Relaxed structures from a DFT study of N at the Σ11 (113)[1-10] symmetric tilt grain boundary in fcc Cu

They can include metastable forms and reference structures, such as a clean host or a free molecule. Learned potentials proposed many of the starting structures, and made any amorphous part.

A slab (Cu175N), relaxed in r2SCAN with the first 24 atoms held:
176
Lattice="5.0567 -8.3857 0 5.0567 8.3857 0 0 0 35.59" pbc="T T F"
Cu 3.157 -3.975 16.061
Cu 5.686 -3.975 16.061
Cu 1.893 0.218 16.061
Cu 4.422 0.218 16.061
Cu 6.95 0.218 16.061
Cu 9.479 0.218 16.061
Cu 3.157 4.411 16.061
Cu 5.686 4.411 16.061
Cu 5.686 -6.247 17.254
Cu 1.893 -2.054 17.254
Cu 4.422 -2.054 17.254
Cu 6.95 -2.054 17.254
Cu 3.158 2.139 17.254
Cu 5.686 2.139 17.254
Cu 8.214 2.139 17.254
Cu 4.422 6.332 17.254
Cu 3.157 -3.977 18.452
Cu 5.686 -3.977 18.452
Cu 1.893 0.216 18.452
Cu 4.422 0.216 18.452
Cu 6.95 0.216 18.452
Cu 9.479 0.216 18.452
Cu 3.157 4.409 18.452
Cu 5.686 4.409 18.452
Cu 4.454 -4.37 6.509
Cu 6.983 -4.37 6.508
Cu 0.661 -0.177 6.509
Cu 3.19 -0.177 6.509
Cu 5.718 -0.177 6.508
Cu 8.246 -0.177 6.508
Cu 4.453 4.015 6.508
Cu 6.982 4.016 6.509
Cu 4.454 -6.657 7.433
Cu 3.19 -2.464 7.434
Cu 5.719 -2.464 7.433
Cu 8.247 -2.464 7.431
Cu 1.926 1.729 7.432
Cu 4.454 1.728 7.432
Cu 6.982 1.728 7.433
Cu 5.718 5.921 7.433
Cu 3.188 -4.776 8.561
Cu 5.716 -4.777 8.56
Cu 1.923 -0.584 8.56
Cu 4.452 -0.584 8.56
Cu 6.98 -0.583 8.56
Cu 9.508 -0.583 8.56
Cu 3.188 3.609 8.56
Cu 5.716 3.609 8.56
Cu 5.713 -7.044 9.625
Cu 1.92 -2.851 9.625
Cu 4.449 -2.852 9.625
Cu 6.978 -2.851 9.624
Cu 3.184 1.341 9.624
Cu 5.713 1.341 9.625
Cu 8.241 1.341 9.625
Cu 4.448 5.534 9.624
Cu 4.444 -5.135 10.71
Cu 6.973 -5.134 10.709
Cu 0.652 -0.941 10.71
Cu 3.18 -0.942 10.71
Cu 5.708 -0.942 10.71
Cu 8.237 -0.942 10.71
Cu 4.444 3.251 10.709
Cu 6.973 3.251 10.71
Cu 3.174 -3.225 11.782
Cu 5.704 -3.225 11.782
Cu 1.911 0.968 11.781
Cu 4.439 0.968 11.782
Cu 6.967 0.968 11.783
Cu 9.495 0.968 11.782
Cu 3.175 5.161 11.783
Cu 5.702 5.161 11.781
Cu 5.698 -5.515 12.87
Cu 1.905 -1.323 12.871
Cu 4.434 -1.323 12.871
Cu 6.962 -1.322 12.871
Cu 3.17 2.871 12.87
Cu 5.698 2.871 12.87
Cu 8.227 2.871 12.871
Cu 4.434 7.064 12.871
Cu 4.43 -3.605 13.927
Cu 6.958 -3.605 13.929
Cu 0.637 0.589 13.927
Cu 3.165 0.588 13.928
Cu 5.693 0.589 13.929
Cu 8.222 0.588 13.928
Cu 4.429 4.781 13.929
Cu 6.957 4.781 13.927
Cu 4.427 -5.892 15.047
Cu 3.162 -1.701 15.047
Cu 5.691 -1.699 15.047
Cu 8.219 -1.7 15.046
Cu 1.899 2.493 15.045
Cu 4.426 2.493 15.045
Cu 6.955 2.493 15.046
Cu 5.69 6.686 15.047
Cu 4.429 -5.892 19.461
Cu 3.163 -1.701 19.461
Cu 5.692 -1.699 19.462
Cu 8.22 -1.701 19.464
Cu 1.898 2.492 19.463
Cu 4.426 2.491 19.463
Cu 6.955 2.492 19.462
Cu 5.691 6.685 19.463
Cu 4.431 -3.602 20.586
Cu 6.959 -3.604 20.582
Cu 0.638 0.59 20.59
Cu 3.167 0.589 20.587
Cu 5.697 0.592 20.589
Cu 8.225 0.591 20.583
Cu 4.434 4.782 20.582
Cu 6.962 4.783 20.587
Cu 5.702 -5.514 21.64
Cu 1.909 -1.32 21.634
Cu 4.436 -1.32 21.634
Cu 6.965 -1.321 21.636
Cu 3.173 2.874 21.635
Cu 5.701 2.874 21.639
Cu 8.229 2.871 21.635
Cu 4.438 7.065 21.637
Cu 3.178 -3.221 22.736
Cu 5.707 -3.22 22.727
Cu 1.915 0.975 22.733
Cu 4.441 0.976 22.733
Cu 6.975 0.971 22.735
Cu 9.496 0.971 22.735
Cu 3.178 5.163 22.723
Cu 5.706 5.165 22.727
Cu 4.45 -5.126 23.799
Cu 6.976 -5.124 23.805
Cu 0.658 -0.934 23.795
Cu 3.184 -0.933 23.796
Cu 5.709 -0.934 23.795
Cu 8.24 -0.937 23.796
Cu 4.446 3.262 23.806
Cu 6.972 3.258 23.801
Cu 5.718 -7.036 24.879
Cu 1.918 -2.842 24.885
Cu 4.455 -2.842 24.884
Cu 6.981 -2.842 24.878
Cu 5.715 1.349 24.879
Cu 3.187 1.356 24.89
Cu 8.245 1.354 24.889
Cu 4.45 5.544 24.878
Cu 5.728 -4.758 25.981
Cu 3.191 -4.75 25.952
Cu 6.986 -0.565 25.956
Cu 9.512 -0.566 25.957
Cu 1.929 -0.548 25.957
Cu 4.454 -0.548 25.955
Cu 3.191 3.625 25.972
Cu 5.711 3.626 25.981
Cu 4.462 -6.677 27.016
Cu 3.195 -2.484 27.021
Cu 5.713 -2.478 27.019
Cu 8.25 -2.481 27.02
Cu 6.984 1.708 27.015
Cu 5.73 5.905 27.019
Cu 1.951 1.725 27.064
Cu 4.439 1.724 27.06
Cu 4.451 -4.355 28.15
Cu 0.678 -0.178 28.133
Cu 5.716 -0.178 28.131
Cu 3.196 -0.14 28.125
Cu 6.958 -4.431 28.203
Cu 8.256 -0.151 28.153
Cu 4.483 3.949 28.202
Cu 6.992 4.03 28.153
Cu 5.641 -6.319 29.066
Cu 1.952 -2.045 29.073
Cu 4.442 -2.044 29.073
Cu 6.918 -2.039 29.126
Cu 5.803 2.065 29.065
Cu 8.251 2.131 29.083
N 3.195 5.026 29.106
Cu 4.534 6.342 29.126

A slab (Cu176N), relaxed in r2SCAN with the first 24 atoms held:
177
Lattice="5.0567 -8.3857 0 5.0567 8.3857 0 0 0 35.59" pbc="T T F"
Cu 3.157 -3.975 16.061
Cu 5.686 -3.975 16.061
Cu 1.893 0.218 16.061
Cu 4.422 0.218 16.061
Cu 6.95 0.218 16.061
Cu 9.479 0.218 16.061
Cu 3.157 4.411 16.061
Cu 5.686 4.411 16.061
Cu 5.686 -6.247 17.254
Cu 1.893 -2.054 17.254
Cu 4.422 -2.054 17.254
Cu 6.95 -2.054 17.254
Cu 3.158 2.139 17.254
Cu 5.686 2.139 17.254
Cu 8.214 2.139 17.254
Cu 4.422 6.332 17.254
Cu 3.157 -3.977 18.452
Cu 5.686 -3.977 18.452
Cu 1.893 0.216 18.452
Cu 4.422 0.216 18.452
Cu 6.95 0.216 18.452
Cu 9.479 0.216 18.452
Cu 3.157 4.409 18.452
Cu 5.686 4.409 18.452
N 1.923 0.694 5.803
Cu 0.534 -0.27 6.419
Cu 3.305 -0.276 6.42
Cu 4.448 -4.37 6.513
Cu 6.976 -4.276 6.495
Cu 5.748 -0.186 6.507
Cu 8.202 -0.187 6.507
Cu 4.446 4.018 6.512
Cu 6.975 3.996 6.517
Cu 1.914 1.803 7.286
Cu 5.691 -2.44 7.433
Cu 8.259 -2.44 7.434
Cu 6.974 1.724 7.45
Cu 4.415 -6.667 7.456
Cu 3.183 -2.492 7.466
Cu 4.474 1.72 7.453
Cu 5.71 5.896 7.463
Cu 1.917 -0.587 8.545
Cu 3.186 -4.782 8.569
Cu 5.718 -4.768 8.557
Cu 4.448 -0.588 8.564
Cu 6.973 -0.575 8.58
Cu 9.5 -0.587 8.562
Cu 3.171 3.618 8.555
Cu 5.703 3.604 8.567
Cu 5.72 -7.037 9.594
Cu 1.914 -2.857 9.633
Cu 4.444 -2.85 9.642
Cu 6.971 -2.841 9.623
Cu 3.164 1.35 9.593
Cu 5.702 1.341 9.64
Cu 8.238 1.341 9.641
Cu 4.441 5.536 9.639
Cu 4.442 -5.132 10.712
Cu 6.968 -5.133 10.709
Cu 0.649 -0.934 10.705
Cu 3.171 -0.934 10.704
Cu 5.704 -0.939 10.721
Cu 8.23 -0.938 10.721
Cu 4.436 3.253 10.71
Cu 6.967 3.252 10.718
Cu 3.17 -3.223 11.789
Cu 5.701 -3.224 11.783
Cu 1.907 0.973 11.771
Cu 4.427 0.972 11.778
Cu 6.962 0.969 11.79
Cu 9.499 0.972 11.779
Cu 3.169 5.161 11.783
Cu 5.699 5.163 11.789
Cu 5.696 -5.513 12.874
Cu 1.902 -1.321 12.87
Cu 4.43 -1.32 12.871
Cu 6.959 -1.323 12.881
Cu 3.167 2.873 12.873
Cu 5.694 2.871 12.873
Cu 8.226 2.87 12.874
Cu 4.431 7.064 12.87
Cu 4.428 -3.603 13.931
Cu 6.956 -3.603 13.929
Cu 0.637 0.588 13.923
Cu 3.161 0.589 13.924
Cu 5.689 0.589 13.928
Cu 8.222 0.588 13.928
Cu 4.426 4.782 13.93
Cu 6.956 4.779 13.93
Cu 4.425 -5.893 15.049
Cu 3.159 -1.699 15.045
Cu 5.688 -1.699 15.049
Cu 1.897 2.493 15.047
Cu 4.425 2.493 15.047
Cu 6.953 2.492 15.046
Cu 5.691 6.687 15.046
Cu 8.22 -1.699 15.05
Cu 4.424 -5.894 19.462
Cu 3.161 -1.702 19.462
Cu 5.689 -1.702 19.462
Cu 8.218 -1.702 19.462
Cu 1.896 2.491 19.46
Cu 4.425 2.491 19.462
Cu 6.953 2.491 19.462
Cu 5.689 6.684 19.462
Cu 4.428 -3.606 20.587
Cu 6.957 -3.605 20.587
Cu 0.635 0.587 20.587
Cu 3.164 0.588 20.587
Cu 5.692 0.588 20.587
Cu 8.221 0.587 20.587
Cu 4.429 4.78 20.587
Cu 6.957 4.78 20.588
Cu 5.695 -5.517 21.634
Cu 1.903 -1.324 21.635
Cu 4.431 -1.324 21.634
Cu 6.959 -1.325 21.635
Cu 3.167 2.869 21.634
Cu 5.695 2.869 21.635
Cu 8.223 2.868 21.635
Cu 4.431 7.061 21.635
Cu 3.17 -3.226 22.735
Cu 5.698 -3.226 22.734
Cu 1.906 0.966 22.734
Cu 4.434 0.967 22.734
Cu 6.963 0.966 22.734
Cu 9.491 0.966 22.734
Cu 3.17 5.159 22.734
Cu 5.699 5.159 22.734
Cu 4.438 -5.135 23.797
Cu 6.966 -5.135 23.798
Cu 0.646 -0.942 23.798
Cu 3.174 -0.942 23.798
Cu 5.702 -0.942 23.798
Cu 8.231 -0.942 23.798
Cu 4.438 3.252 23.798
Cu 6.967 3.251 23.798
Cu 5.707 -7.043 24.887
Cu 1.915 -2.85 24.887
Cu 4.443 -2.85 24.887
Cu 6.971 -2.85 24.887
Cu 3.179 1.343 24.887
Cu 5.707 1.343 24.886
Cu 8.236 1.343 24.887
Cu 4.443 5.536 24.887
Cu 3.183 -4.762 25.962
Cu 5.711 -4.762 25.962
Cu 1.919 -0.569 25.962
Cu 4.447 -0.569 25.963
Cu 6.975 -0.569 25.962
Cu 9.504 -0.569 25.963
Cu 3.182 3.624 25.962
Cu 5.71 3.624 25.962
Cu 4.45 -6.686 27.034
Cu 3.185 -2.494 27.034
Cu 5.714 -2.493 27.034
Cu 8.242 -2.493 27.033
Cu 1.921 1.699 27.034
Cu 4.449 1.699 27.033
Cu 6.978 1.699 27.033
Cu 5.714 5.892 27.033
Cu 4.452 -4.375 28.157
Cu 6.98 -4.375 28.158
Cu 0.66 -0.182 28.158
Cu 3.187 -0.182 28.158
Cu 5.716 -0.182 28.157
Cu 8.244 -0.182 28.157
Cu 4.451 4.011 28.157
Cu 6.98 4.011 28.157
Cu 5.716 -6.28 29.085
Cu 1.923 -2.088 29.085
Cu 4.452 -2.087 29.085
Cu 6.98 -2.087 29.085
Cu 3.187 2.106 29.085
Cu 5.716 2.106 29.084
Cu 8.244 2.106 29.084
Cu 4.452 6.298 29.084
